Relaxed structures from a DFT study of S substituting for Si at the coincidence interface of C54 TiSi2(001) with Ti-terminated TiN(111)

They can include metastable forms and reference structures, such as a clean host or a free molecule. Learned potentials proposed many of the starting structures, and made any amorphous part.

A slab (N57SSi83Ti118, net moment 9.8 μB), relaxed in r2SCAN with the first 59 atoms held:
259
Lattice="11.873 4.1324 0 2.3153 12.3972 0 0 0 33.44" pbc="T T F"
N 5.993 2.881 12.629
N 10.833 10.036 12.637
N 9.554 12.662 12.638
N 11.152 15.067 12.637
N 1.489 0.721 12.671
N 3.136 3.07 12.661
N 10.489 5.062 12.72
N 7.623 5.269 12.656
N 4.684 5.479 12.679
N 1.853 5.725 12.714
N 12.097 7.457 12.729
N 9.222 7.666 12.7
N 6.315 7.886 12.724
N 3.45 8.088 12.681
N 7.937 10.29 12.687
N 5.061 10.464 12.736
N 2.166 10.709 12.698
N 12.441 12.46 12.67
N 6.671 12.865 12.661
Ti 6.109 4.567 13.722
Ti 10.93 11.698 13.731
Ti 4.564 2.109 13.843
Ti 7.717 6.919 13.849
Ti 9.324 9.356 13.83
Ti 5.141 12.143 13.834
Ti 1.655 2.391 13.873
Ti 8.968 4.285 13.901
Ti 3.227 4.673 13.916
Ti 4.81 7.104 13.888
Ti 1.941 7.447 13.91
Ti 12.232 9.164 13.885
Ti 3.497 9.743 13.884
Ti 8.077 11.992 13.892
Ti 2.341 12.381 13.874
Ti 12.467 14.15 13.855
Ti 9.672 14.332 13.866
Ti 10.572 6.721 13.986
Ti 6.492 9.552 13.988
Si 6.182 6.657 16.047
Si 10.833 9.557 16.049
Si 13.532 13.508 16.039
Si 8.488 13.602 16.032
Si 1.203 1.204 16.094
Si 3.486 2.709 16.054
Si 8.522 5.519 16.061
Si 8.543 10.79 16.062
Si 3.856 11.013 16.078
Si 10.798 15.091 16.07
Ti 6.071 3.892 16.218
Si 3.765 5.577 16.19
Si 1.316 6.602 16.196
Ti 10.915 12.4 16.217
Ti 1.279 3.96 16.28
Ti 10.782 3.991 16.3
Ti 3.899 8.213 16.301
Ti 8.494 8.15 16.286
Ti 6.212 12.269 16.264
Si 6.184 9.599 16.443
Si 10.831 6.714 16.457
Ti 4.488 2.155 6.504
Ti 1.608 2.373 6.51
Ti 8.99 4.333 6.507
Ti 6.106 4.551 6.503
Ti 3.222 4.767 6.507
Ti 10.603 6.722 6.513
Ti 7.722 6.941 6.51
Ti 4.84 7.161 6.512
Ti 1.958 7.377 6.51
Ti 12.215 9.114 6.511
Ti 9.335 9.328 6.511
Ti 6.455 9.549 6.514
Ti 3.575 9.77 6.515
Ti 10.95 11.723 6.502
Ti 8.069 11.939 6.505
Ti 5.189 12.158 6.512
Ti 2.312 12.38 6.511
Ti 12.569 14.12 6.505
Ti 9.687 14.336 6.499
N 2.988 1.429 7.669
N 7.487 3.607 7.662
N 4.602 3.824 7.662
N 1.723 4.041 7.671
N 11.983 5.781 7.675
N 9.105 5.998 7.674
N 6.219 6.217 7.67
N 3.337 6.436 7.67
N 10.717 8.387 7.674
N 7.835 8.604 7.674
N 4.955 8.823 7.676
N 2.077 9.044 7.672
N 12.332 10.782 7.669
N 9.449 10.995 7.667
N 6.569 11.213 7.671
N 3.691 11.435 7.677
N 11.066 13.393 7.661
N 8.183 13.608 7.662
N 12.685 15.787 7.67
Ti 1.488 0.704 8.904
Ti 5.985 2.88 8.884
Ti 3.102 3.097 8.897
Ti 10.485 5.057 8.91
Ti 7.602 5.276 8.893
Ti 4.717 5.49 8.892
Ti 1.841 5.707 8.904
Ti 12.099 7.447 8.909
Ti 9.216 7.665 8.908
Ti 6.334 7.882 8.91
Ti 3.455 8.1 8.91
Ti 10.832 10.054 8.895
Ti 7.947 10.27 8.903
Ti 5.069 10.488 8.909
Ti 2.19 10.711 8.903
Ti 12.447 12.45 8.89
Ti 9.565 12.664 8.885
Ti 6.682 12.879 8.895
Ti 11.184 15.062 8.893
N 4.486 2.151 10.164
N 1.604 2.374 10.187
N 8.989 4.336 10.173
N 6.1 4.553 10.16
N 3.214 4.766 10.177
N 10.604 6.72 10.19
N 7.723 6.94 10.186
N 4.831 7.161 10.185
N 1.955 7.378 10.178
N 12.216 9.111 10.184
N 9.331 9.321 10.183
N 6.448 9.542 10.195
N 3.571 9.765 10.191
N 10.947 11.72 10.165
N 8.058 11.936 10.171
N 5.184 12.152 10.183
N 12.565 14.125 10.172
N 9.678 14.332 10.156
N 14.18 16.515 10.19
Ti 7.493 3.609 11.425
Ti 4.593 3.826 11.432
Ti 6.208 6.224 11.443
Ti 12.336 10.777 11.444
Ti 9.438 10.984 11.431
Ti 11.062 13.397 11.428
Ti 8.186 13.605 11.437
Ti 2.983 1.427 11.451
Ti 1.724 4.044 11.482
Ti 11.985 5.788 11.489
Ti 9.107 5.997 11.475
Ti 3.337 6.426 11.472
Ti 10.722 8.378 11.472
Ti 7.82 8.6 11.484
Ti 4.952 8.828 11.498
Ti 2.057 9.044 11.457
Ti 6.563 11.204 11.478
Ti 3.681 11.436 11.461
Ti 12.684 15.79 11.473
Ti 4.928 1.938 18.235
Ti 12.069 14.347 18.238
Si 2.588 3.347 18.332
Si 7.369 3.34 18.3
Si 4.872 4.684 18.309
Ti 7.311 6.072 18.321
Si 2.543 8.802 18.338
Ti 9.694 10.212 18.316
Si 2.579 11.589 18.33
Si 12.122 11.608 18.304
Si 4.852 12.96 18.306
Si 9.617 12.953 18.295
Si 9.636 4.718 18.387
Ti 2.559 6.074 18.382
Ti 12.087 6.053 18.428
Si 4.994 7.459 18.401
Si 9.684 7.471 18.43
Si 7.317 8.815 18.422
Si 12.009 8.815 18.39
Ti 4.905 10.233 18.409
Si 7.36 11.562 18.363
Si 4.996 3.316 20.439
Si 11.99 12.972 20.439
Si 0.159 0.518 20.525
Ti 2.574 1.941 20.477
Si 2.546 4.675 20.474
Si 7.274 4.661 20.476
Ti 4.946 6.048 20.49
Ti 9.694 6.061 20.529
Si 7.343 7.447 20.503
Si 2.588 7.466 20.481
Si 12.085 7.48 20.509
Si 4.908 8.809 20.501
Si 9.656 8.842 20.512
Ti 2.541 10.205 20.489
Ti 7.303 10.223 20.516
Ti 12.053 10.24 20.476
Si 4.959 11.632 20.511
Si 9.721 11.628 20.465
Si 7.238 12.961 20.454
Ti 9.653 14.341 20.468
Si 12.065 15.72 20.465
Si 1.351 2.606 22.603
Si 6.104 2.64 22.609
Ti 3.755 3.998 22.593
Ti 8.515 3.998 22.612
Si 1.396 5.373 22.557
Si 6.164 5.381 22.638
Si 8.463 6.743 22.613
Si 3.727 6.76 22.587
Ti 6.126 8.142 22.616
Ti 10.876 8.141 22.64
Si 3.778 9.537 22.597
Si 8.525 9.542 22.611
Si 6.068 10.897 22.647
Si 10.829 10.903 22.631
Ti 3.722 12.269 22.639
Ti 8.473 12.283 22.6
Ti 13.235 12.302 22.577
Si 6.131 13.661 22.617
Si 10.885 13.657 22.618
Si 13.177 15.02 22.643
Si 10.926 5.386 22.663
Si 1.381 6.704 24.591
Si 1.387 1.277 24.748
Si 3.676 2.652 24.738
Ti 1.364 4.004 24.724
Si 3.715 5.431 24.721
Si 8.474 5.403 24.736
Ti 3.747 8.137 24.722
Ti 8.507 8.137 24.723
Si 3.775 10.856 24.743
Si 8.536 10.88 24.738
Si 8.454 13.681 24.713
Ti 6.091 4.014 24.85
Ti 10.899 3.998 24.838
Si 6.056 6.77 24.754
Si 10.809 6.76 24.809
Si 6.207 9.505 24.759
Si 10.935 9.522 24.756
Ti 6.127 12.28 24.837
Si 13.343 13.671 24.759
Si 10.848 15.014 24.753
Ti 10.9 12.284 24.871
Ti 4.874 2.001 26.824
Ti 2.316 6.186 26.794
Ti 9.879 10.318 26.846
Ti 12.075 14.218 26.829
Si 2.545 3.334 26.937
Si 7.576 3.274 26.913
Si 4.639 4.832 26.883
Si 9.502 4.893 26.884
Ti 11.982 5.936 26.888
Ti 7.224 6.072 26.871
Si 4.931 7.469 26.919
Si 7.368 8.785 26.908
Ti 5.083 10.258 26.874
Si 2.724 11.352 26.866
Si 7.547 11.432 26.907
Si 4.71 13.01 26.863
Si 9.383 13.138 26.871
Si 9.652 7.609 26.969
Si 12.199 8.475 27.093
Si 2.917 8.79 27.095
S 11.92 11.747 27.152

A slab (N57Si84Ti118, net moment 9 μB), relaxed in r2SCAN with the first 59 atoms held:
259
Lattice="11.873 4.1324 0 2.3153 12.3972 0 0 0 33.44" pbc="T T F"
N 5.993 2.881 12.629
N 10.833 10.036 12.637
N 9.554 12.662 12.638
N 11.152 15.067 12.637
N 1.489 0.721 12.671
N 3.136 3.07 12.661
N 10.489 5.062 12.72
N 7.623 5.269 12.656
N 4.684 5.479 12.679
N 1.853 5.725 12.714
N 12.097 7.457 12.729
N 9.222 7.666 12.7
N 6.315 7.886 12.724
N 3.45 8.088 12.681
N 7.937 10.29 12.687
N 5.061 10.464 12.736
N 2.166 10.709 12.698
N 12.441 12.46 12.67
N 6.671 12.865 12.661
Ti 6.109 4.567 13.722
Ti 10.93 11.698 13.731
Ti 4.564 2.109 13.843
Ti 7.717 6.919 13.849
Ti 9.324 9.356 13.83
Ti 5.141 12.143 13.834
Ti 1.655 2.391 13.873
Ti 8.968 4.285 13.901
Ti 3.227 4.673 13.916
Ti 4.81 7.104 13.888
Ti 1.941 7.447 13.91
Ti 12.232 9.164 13.885
Ti 3.497 9.743 13.884
Ti 8.077 11.992 13.892
Ti 2.341 12.381 13.874
Ti 12.467 14.15 13.855
Ti 9.672 14.332 13.866
Ti 10.572 6.721 13.986
Ti 6.492 9.552 13.988
Si 6.182 6.657 16.047
Si 10.833 9.557 16.049
Si 13.532 13.508 16.039
Si 8.488 13.602 16.032
Si 1.203 1.204 16.094
Si 3.486 2.709 16.054
Si 8.522 5.519 16.061
Si 8.543 10.79 16.062
Si 3.856 11.013 16.078
Si 10.798 15.091 16.07
Ti 6.071 3.892 16.218
Si 3.765 5.577 16.19
Si 1.316 6.602 16.196
Ti 10.915 12.4 16.217
Ti 1.279 3.96 16.28
Ti 10.782 3.991 16.3
Ti 3.899 8.213 16.301
Ti 8.494 8.15 16.286
Ti 6.212 12.269 16.264
Si 6.184 9.599 16.443
Si 10.831 6.714 16.457
Ti 4.488 2.155 6.504
Ti 1.608 2.373 6.511
Ti 8.991 4.333 6.507
Ti 6.106 4.551 6.503
Ti 3.222 4.767 6.507
Ti 10.603 6.722 6.513
Ti 7.722 6.941 6.51
Ti 4.84 7.161 6.512
Ti 1.958 7.377 6.51
Ti 12.215 9.114 6.511
Ti 9.335 9.328 6.511
Ti 6.455 9.548 6.514
Ti 3.575 9.77 6.515
Ti 10.95 11.723 6.502
Ti 8.069 11.939 6.505
Ti 5.189 12.158 6.512
Ti 2.312 12.38 6.511
Ti 12.569 14.12 6.505
Ti 9.687 14.336 6.499
N 2.988 1.429 7.669
N 7.487 3.607 7.662
N 4.602 3.824 7.663
N 1.723 4.041 7.671
N 11.983 5.781 7.675
N 9.105 5.998 7.674
N 6.219 6.217 7.67
N 3.337 6.436 7.67
N 10.717 8.386 7.674
N 7.835 8.604 7.674
N 4.955 8.823 7.676
N 2.077 9.044 7.673
N 12.332 10.782 7.669
N 9.449 10.995 7.667
N 6.569 11.213 7.671
N 3.691 11.435 7.677
N 11.066 13.393 7.661
N 8.183 13.608 7.662
N 12.685 15.787 7.67
Ti 1.488 0.704 8.904
Ti 5.984 2.88 8.884
Ti 3.102 3.097 8.897
Ti 10.485 5.057 8.91
Ti 7.602 5.276 8.893
Ti 4.717 5.49 8.892
Ti 1.841 5.707 8.904
Ti 12.099 7.447 8.909
Ti 9.216 7.665 8.908
Ti 6.334 7.882 8.91
Ti 3.455 8.1 8.91
Ti 10.832 10.054 8.895
Ti 7.947 10.27 8.903
Ti 5.069 10.488 8.909
Ti 2.19 10.711 8.903
Ti 12.447 12.45 8.89
Ti 9.564 12.664 8.885
Ti 6.682 12.879 8.895
Ti 11.184 15.062 8.893
N 4.486 2.15 10.164
N 1.604 2.374 10.188
N 8.989 4.336 10.173
N 6.1 4.553 10.16
N 3.214 4.766 10.177
N 10.604 6.72 10.19
N 7.723 6.94 10.186
N 4.831 7.161 10.185
N 1.955 7.378 10.178
N 12.216 9.111 10.184
N 9.33 9.321 10.183
N 6.448 9.542 10.194
N 3.571 9.765 10.191
N 10.947 11.72 10.165
N 8.058 11.936 10.171
N 5.184 12.152 10.183
N 12.565 14.125 10.172
N 9.678 14.332 10.156
N 14.18 16.515 10.19
Ti 7.493 3.609 11.426
Ti 4.593 3.826 11.432
Ti 6.208 6.224 11.443
Ti 12.337 10.777 11.444
Ti 9.438 10.984 11.431
Ti 11.062 13.397 11.428
Ti 8.186 13.605 11.437
Ti 2.983 1.427 11.451
Ti 1.724 4.044 11.482
Ti 11.985 5.787 11.489
Ti 9.107 5.996 11.475
Ti 3.337 6.426 11.472
Ti 10.722 8.378 11.473
Ti 7.82 8.6 11.484
Ti 4.952 8.829 11.498
Ti 2.057 9.044 11.457
Ti 6.563 11.204 11.478
Ti 3.681 11.436 11.461
Ti 12.684 15.79 11.473
Ti 4.931 1.941 18.237
Ti 12.071 14.345 18.237
Si 7.369 3.343 18.293
Si 2.59 3.351 18.339
Si 4.871 4.685 18.309
Ti 7.311 6.073 18.319
Si 2.542 8.797 18.339
Ti 9.693 10.209 18.312
Si 2.58 11.59 18.326
Si 12.118 11.603 18.306
Si 4.856 12.963 18.308
Si 9.622 12.952 18.288
Si 9.638 4.721 18.384
Ti 2.557 6.073 18.389
Ti 12.09 6.053 18.427
Si 4.993 7.457 18.404
Si 9.683 7.468 18.428
Si 7.315 8.813 18.421
Si 12.008 8.812 18.392
Ti 4.904 10.231 18.41
Si 7.357 11.56 18.36
Si 4.995 3.319 20.443
Si 9.721 11.627 20.449
Si 7.242 12.961 20.447
Si 12.006 12.967 20.436
Ti 9.652 14.344 20.445
Si 0.164 0.521 20.523
Ti 2.573 1.944 20.485
Si 2.533 4.678 20.499
Si 7.272 4.663 20.471
Ti 4.94 6.047 20.496
Ti 9.694 6.063 20.528
Si 7.336 7.445 20.506
Si 2.59 7.471 20.492
Si 12.093 7.475 20.514
Si 4.907 8.807 20.503
Si 9.661 8.838 20.502
Ti 2.546 10.208 20.483
Ti 7.304 10.22 20.514
Ti 12.067 10.228 20.484
Si 4.959 11.633 20.508
Si 12.07 15.72 20.457
Si 1.353 2.625 22.627
Si 6.114 2.622 22.607
Ti 3.768 3.998 22.605
Ti 8.524 4.009 22.601
Si 1.403 5.388 22.627
Si 6.17 5.382 22.633
Si 8.464 6.745 22.612
Si 3.712 6.75 22.59
Ti 6.119 8.137 22.627
Ti 10.865 8.136 22.626
Si 3.766 9.533 22.596
Si 8.52 9.524 22.608
Si 6.068 10.892 22.634
Si 10.826 10.892 22.575
Ti 3.727 12.279 22.637
Ti 8.483 12.282 22.589
Ti 13.228 12.282 22.602
Si 6.139 13.658 22.6
Si 10.888 13.677 22.559
Si 13.192 15.03 22.63
Si 10.937 5.393 22.65
Si 3.758 2.614 24.733
Si 3.728 5.415 24.722
Si 8.492 5.406 24.734
Ti 3.741 8.137 24.716
Ti 8.48 8.132 24.736
Si 10.872 9.567 24.728
Si 3.759 10.855 24.738
Si 8.47 10.869 24.726
Ti 10.878 12.289 24.699
Si 8.549 13.643 24.74
Si 10.865 15.001 24.716
Si 1.415 1.273 24.759
Ti 1.365 4.003 24.811
Ti 6.133 3.998 24.826
Ti 10.911 4.013 24.84
Si 1.306 6.761 24.751
Si 6.053 6.76 24.768
Si 10.816 6.771 24.776
Si 6.175 9.53 24.771
Ti 6.117 12.288 24.795
Si 13.305 13.649 24.753
Ti 5.031 1.948 26.829
Si 11.874 8.861 26.848
Si 7.46 11.589 26.844
Si 2.755 3.241 26.885
Si 7.536 3.192 26.861
Si 4.748 4.824 26.865
Si 9.508 4.815 26.877
Ti 7.232 6.05 26.869
Ti 2.474 6.057 26.873
Ti 12.038 6.082 26.855
Si 4.858 7.52 26.931
Si 9.654 7.486 26.931
Si 2.61 8.755 26.921
Si 7.31 8.757 26.907
Ti 4.997 10.217 26.898
Ti 9.664 10.209 26.903
Si 2.741 11.468 26.868
Si 12.01 11.658 26.894
Si 9.735 12.918 26.909
Si 4.77 13.03 26.901
Ti 12.127 14.358 26.86

A slab (N57SSi83Ti118, net moment 9.8 μB), relaxed in r2SCAN with the first 59 atoms held:
259
Lattice="11.873 4.1324 0 2.3153 12.3972 0 0 0 33.44" pbc="T T F"
N 5.993 2.881 12.629
N 10.833 10.036 12.637
N 9.554 12.662 12.638
N 11.152 15.067 12.637
N 1.489 0.721 12.671
N 3.136 3.07 12.661
N 10.489 5.062 12.72
N 7.623 5.269 12.656
N 4.684 5.479 12.679
N 1.853 5.725 12.714
N 12.097 7.457 12.729
N 9.222 7.666 12.7
N 6.315 7.886 12.724
N 3.45 8.088 12.681
N 7.937 10.29 12.687
N 5.061 10.464 12.736
N 2.166 10.709 12.698
N 12.441 12.46 12.67
N 6.671 12.865 12.661
Ti 6.109 4.567 13.722
Ti 10.93 11.698 13.731
Ti 4.564 2.109 13.843
Ti 7.717 6.919 13.849
Ti 9.324 9.356 13.83
Ti 5.141 12.143 13.834
Ti 1.655 2.391 13.873
Ti 8.968 4.285 13.901
Ti 3.227 4.673 13.916
Ti 4.81 7.104 13.888
Ti 1.941 7.447 13.91
Ti 12.232 9.164 13.885
Ti 3.497 9.743 13.884
Ti 8.077 11.992 13.892
Ti 2.341 12.381 13.874
Ti 12.467 14.15 13.855
Ti 9.672 14.332 13.866
Ti 10.572 6.721 13.986
Ti 6.492 9.552 13.988
Si 6.182 6.657 16.047
Si 10.833 9.557 16.049
Si 13.532 13.508 16.039
Si 8.488 13.602 16.032
Si 1.203 1.204 16.094
Si 3.486 2.709 16.054
Si 8.522 5.519 16.061
Si 8.543 10.79 16.062
Si 3.856 11.013 16.078
Si 10.798 15.091 16.07
Ti 6.071 3.892 16.218
Si 3.765 5.577 16.19
Si 1.316 6.602 16.196
Ti 10.915 12.4 16.217
Ti 1.279 3.96 16.28
Ti 10.782 3.991 16.3
Ti 3.899 8.213 16.301
Ti 8.494 8.15 16.286
Ti 6.212 12.269 16.264
Si 6.184 9.599 16.443
Si 10.831 6.714 16.457
Ti 4.488 2.155 6.504
Ti 1.608 2.373 6.511
Ti 8.99 4.333 6.507
Ti 6.106 4.551 6.503
Ti 3.222 4.767 6.507
Ti 10.603 6.722 6.513
Ti 7.722 6.941 6.51
Ti 4.84 7.161 6.512
Ti 1.958 7.377 6.51
Ti 12.215 9.114 6.511
Ti 9.335 9.328 6.511
Ti 6.455 9.549 6.514
Ti 3.575 9.77 6.515
Ti 10.95 11.723 6.502
Ti 8.069 11.939 6.505
Ti 5.188 12.158 6.512
Ti 2.312 12.38 6.511
Ti 12.569 14.12 6.505
Ti 9.687 14.336 6.499
N 2.988 1.429 7.669
N 7.487 3.607 7.662
N 4.602 3.824 7.662
N 1.723 4.041 7.671
N 11.983 5.781 7.675
N 9.105 5.998 7.674
N 6.219 6.217 7.67
N 3.337 6.436 7.67
N 10.717 8.387 7.674
N 7.835 8.604 7.674
N 4.955 8.824 7.676
N 2.077 9.044 7.672
N 12.332 10.782 7.669
N 9.449 10.995 7.667
N 6.569 11.213 7.671
N 3.691 11.435 7.677
N 11.066 13.393 7.661
N 8.183 13.608 7.662
N 12.685 15.787 7.67
Ti 1.488 0.704 8.904
Ti 5.984 2.88 8.884
Ti 3.102 3.097 8.897
Ti 10.485 5.057 8.91
Ti 7.602 5.276 8.893
Ti 4.717 5.491 8.892
Ti 1.841 5.707 8.904
Ti 12.099 7.447 8.909
Ti 9.216 7.665 8.908
Ti 6.334 7.882 8.91
Ti 3.455 8.1 8.91
Ti 10.832 10.054 8.895
Ti 7.947 10.27 8.903
Ti 5.069 10.488 8.909
Ti 2.19 10.711 8.903
Ti 12.447 12.45 8.89
Ti 9.564 12.665 8.885
Ti 6.682 12.879 8.895
Ti 11.183 15.062 8.893
N 4.486 2.151 10.164
N 1.604 2.375 10.187
N 8.989 4.336 10.173
N 6.1 4.553 10.16
N 3.214 4.766 10.177
N 10.604 6.72 10.19
N 7.723 6.94 10.186
N 4.831 7.161 10.185
N 1.955 7.378 10.178
N 12.216 9.111 10.184
N 9.331 9.321 10.183
N 6.448 9.542 10.194
N 3.571 9.766 10.191
N 10.947 11.72 10.165
N 8.058 11.936 10.171
N 5.184 12.152 10.183
N 12.565 14.125 10.172
N 9.678 14.332 10.156
N 14.18 16.515 10.19
Ti 7.493 3.609 11.425
Ti 4.593 3.827 11.432
Ti 6.208 6.224 11.443
Ti 12.336 10.777 11.444
Ti 9.438 10.984 11.431
Ti 11.062 13.397 11.428
Ti 8.186 13.605 11.437
Ti 2.983 1.428 11.451
Ti 1.724 4.044 11.482
Ti 11.985 5.788 11.489
Ti 9.107 5.997 11.475
Ti 3.337 6.426 11.472
Ti 10.722 8.378 11.472
Ti 7.82 8.6 11.484
Ti 4.952 8.828 11.498
Ti 2.057 9.044 11.457
Ti 6.563 11.204 11.478
Ti 3.681 11.436 11.461
Ti 12.684 15.79 11.474
Ti 4.927 1.942 18.235
Ti 12.066 14.341 18.236
Si 7.365 3.347 18.293
Si 2.59 3.356 18.34
Si 4.877 4.693 18.309
Ti 7.313 6.076 18.314
Si 2.537 8.796 18.348
Ti 9.695 10.21 18.308
Si 2.577 11.582 18.335
Si 12.122 11.603 18.309
Si 9.618 12.949 18.285
Si 4.853 12.956 18.309
Si 9.638 4.717 18.379
Ti 2.561 6.077 18.395
Ti 12.09 6.051 18.426
Si 4.997 7.463 18.409
Si 9.683 7.473 18.424
Si 7.316 8.816 18.422
Si 12.012 8.815 18.392
Ti 4.902 10.229 18.415
Si 7.356 11.559 18.358
Si 4.98 3.325 20.433
Si 9.726 11.622 20.448
Si 7.235 12.96 20.438
Si 12.008 12.965 20.443
Ti 9.655 14.337 20.435
Si 12.068 15.714 20.448
Si 0.167 0.518 20.521
Ti 2.57 1.94 20.481
Si 2.535 4.679 20.508
Si 7.265 4.668 20.457
Ti 4.93 6.058 20.501
Ti 9.694 6.064 20.514
Si 7.33 7.446 20.501
Si 2.601 7.467 20.517
Si 12.096 7.478 20.505
Si 4.895 8.808 20.524
Si 9.665 8.844 20.494
Ti 2.554 10.198 20.509
Ti 7.298 10.223 20.517
Ti 12.068 10.232 20.488
Si 4.96 11.624 20.523
Si 6.113 2.612 22.547
Si 1.357 2.629 22.615
Ti 3.784 4.014 22.62
Ti 8.508 4.005 22.581
Si 1.42 5.408 22.62
Si 6.167 5.43 22.614
Si 10.925 5.392 22.633
Si 8.481 6.756 22.597
Ti 10.871 8.144 22.612
Ti 6.132 8.153 22.633
Si 8.524 9.53 22.592
Si 10.83 10.902 22.595
Ti 3.711 12.261 22.642
Ti 8.47 12.27 22.57
Ti 13.227 12.283 22.612
Si 6.115 13.636 22.608
Si 10.881 13.666 22.581
Si 13.177 15.031 22.611
Si 3.721 6.767 22.668
Si 3.77 9.508 22.682
Si 6.05 10.866 22.66
Si 1.368 1.292 24.74
Si 3.709 2.59 24.722
Ti 6.128 3.965 24.685
Si 8.481 5.424 24.704
Ti 8.522 8.157 24.706
Si 10.916 9.533 24.724
Si 8.509 10.889 24.692
Si 8.463 13.659 24.688
Si 13.235 13.672 24.733
Si 10.758 15.03 24.714
Ti 1.385 4.013 24.774
Ti 10.862 4.009 24.802
Si 3.864 5.386 24.815
Si 6.102 6.744 24.758
Si 1.378 6.754 24.753
Si 10.821 6.767 24.753
Si 6.194 9.471 24.849
Si 3.69 10.891 24.794
Ti 6.073 12.268 24.814
Ti 10.877 12.284 24.768
Ti 3.754 8.135 24.906
Ti 4.899 1.843 26.84
Si 9.48 4.758 26.83
Ti 9.723 10.244 26.846
Si 7.441 11.373 26.809
Si 9.491 12.998 26.793
Ti 11.919 14.382 26.827
Si 7.268 3.285 26.877
Si 2.764 3.354 26.865
Ti 2.619 6.049 26.858
Ti 7.27 6.073 26.857
Ti 12.004 6.103 26.873
Si 9.692 7.506 26.862
Si 11.947 8.848 26.852
Si 2.155 8.944 26.941
Ti 4.961 10.249 26.88
Si 12.134 11.465 26.893
Si 2.625 11.562 26.907
Si 4.678 13.094 26.874
Si 5.067 4.54 27.005
Si 7.387 8.724 26.974
S 3.996 8.041 27.586
